Relaxed structures: GaTe

In GaTe, one Ga atom in 16 was replaced by Sb or Au. All runs used one cell of 32 atoms, in which the atoms and the lattice relaxed.

GaTe (Fm-3m), relaxed in r2SCAN+SOC:
{"group": "Fm-3m", "cell": {"a": 5.87}, "sites": [["Ga", "4a", 0, 0, 0], ["Te", "4b", 0, 0, 0.5]]}

Sb substituting for Ga in GaTe (Fm-3m), 1 in 16, relaxed in r2SCAN:
{"group": "Im-3m", "cell": {"a": 11.798}, "sites": [["Ga", "6b", 0, 0, 0.5], ["Ga", "24h", 0, 0.2512, 0.2512], ["Sb", "2a", 0, 0, 0], ["Te", "8c", 0.25, 0.25, 0.25], ["Te", "12d", 0, 0.25, 0.5], ["Te", "12e", 0, 0, 0.2567]]}

Sb substituting for Ga in GaTe (Fm-3m), 1 in 16, relaxed in PBEsol:
{"group": "Im-3m", "cell": {"a": 11.677}, "sites": [["Ga", "6b", 0, 0, 0.5], ["Ga", "24h", 0, 0.251, 0.251], ["Sb", "2a", 0, 0, 0], ["Te", "8c", 0.25, 0.25, 0.25], ["Te", "12d", 0, 0.25, 0.5], ["Te", "12e", 0, 0, 0.2569]]}

Sb substituting for Ga in GaTe (Fm-3m), 1 in 16, relaxed in r2SCAN+SOC:
{"group": "Im-3m", "cell": {"a": 11.809}, "sites": [["Ga", "6b", 0, 0, 0.5], ["Ga", "24h", 0, 0.2512, 0.2512], ["Sb", "2a", 0, 0, 0], ["Te", "8c", 0.25, 0.25, 0.25], ["Te", "12d", 0, 0.25, 0.5], ["Te", "12e", 0, 0, 0.2568]]}

Sb substituting for Ga in GaTe (Fm-3m), 1 in 16, relaxed in HSE06:
{"group": "Im-3m", "cell": {"a": 11.774}, "sites": [["Ga", "6b", 0, 0, 0.5], ["Ga", "24h", 0, 0.2511, 0.2511], ["Sb", "2a", 0, 0, 0], ["Te", "8c", 0.25, 0.25, 0.25], ["Te", "12d", 0, 0.25, 0.5], ["Te", "12e", 0, 0, 0.2561]]}

Sb substituting for Ga in GaTe (Fm-3m), 1 in 16, relaxed in HSEsol:
{"group": "Im-3m", "cell": {"a": 11.642}, "sites": [["Ga", "6b", 0, 0, 0.5], ["Ga", "24h", 0, 0.251, 0.251], ["Sb", "2a", 0, 0, 0], ["Te", "8c", 0.25, 0.25, 0.25], ["Te", "12d", 0, 0.25, 0.5], ["Te", "12e", 0, 0, 0.2567]]}

Au substituting for Ga in GaTe (Fm-3m), 1 in 16, relaxed in r2SCAN:
{"group": "Im-3m", "cell": {"a": 11.7}, "sites": [["Au", "2a", 0, 0, 0], ["Ga", "6b", 0, 0, 0.5], ["Ga", "24h", 0, 0.2502, 0.2502], ["Te", "8c", 0.25, 0.25, 0.25], ["Te", "12d", 0, 0.25, 0.5], ["Te", "12e", 0, 0, 0.25]]}

Au substituting for Ga in GaTe (Fm-3m), 1 in 16, relaxed in PBEsol:
{"group": "Im-3m", "cell": {"a": 11.585}, "sites": [["Au", "2a", 0, 0, 0], ["Ga", "6b", 0, 0, 0.5], ["Ga", "24h", 0, 0.2503, 0.2503], ["Te", "8c", 0.25, 0.25, 0.25], ["Te", "12d", 0, 0.25, 0.5], ["Te", "12e", 0, 0, 0.2486]]}

Au substituting for Ga in GaTe (Fm-3m), 1 in 16, relaxed in r2SCAN+SOC:
{"group": "Im-3m", "cell": {"a": 11.709}, "sites": [["Au", "2a", 0, 0, 0], ["Ga", "6b", 0, 0, 0.5], ["Ga", "24h", 0, 0.2502, 0.2502], ["Te", "8c", 0.25, 0.25, 0.25], ["Te", "12d", 0, 0.25, 0.5], ["Te", "12e", 0, 0, 0.2494]]}

Au substituting for Ga in GaTe (Fm-3m), 1 in 16, relaxed in HSE06:
{"group": "Im-3m", "cell": {"a": 11.678}, "sites": [["Au", "2a", 0, 0, 0], ["Ga", "6b", 0, 0, 0.5], ["Ga", "24h", 0, 0.2501, 0.2501], ["Te", "8c", 0.25, 0.25, 0.25], ["Te", "12d", 0, 0.25, 0.5], ["Te", "12e", 0, 0, 0.2503]]}

Au substituting for Ga in GaTe (Fm-3m), 1 in 16, relaxed in HSEsol:
{"group": "Im-3m", "cell": {"a": 11.543}, "sites": [["Au", "2a", 0, 0, 0], ["Ga", "6b", 0, 0, 0.5], ["Ga", "24h", 0, 0.2502, 0.2502], ["Te", "8c", 0.25, 0.25, 0.25], ["Te", "12d", 0, 0.25, 0.5], ["Te", "12e", 0, 0, 0.2501]]}
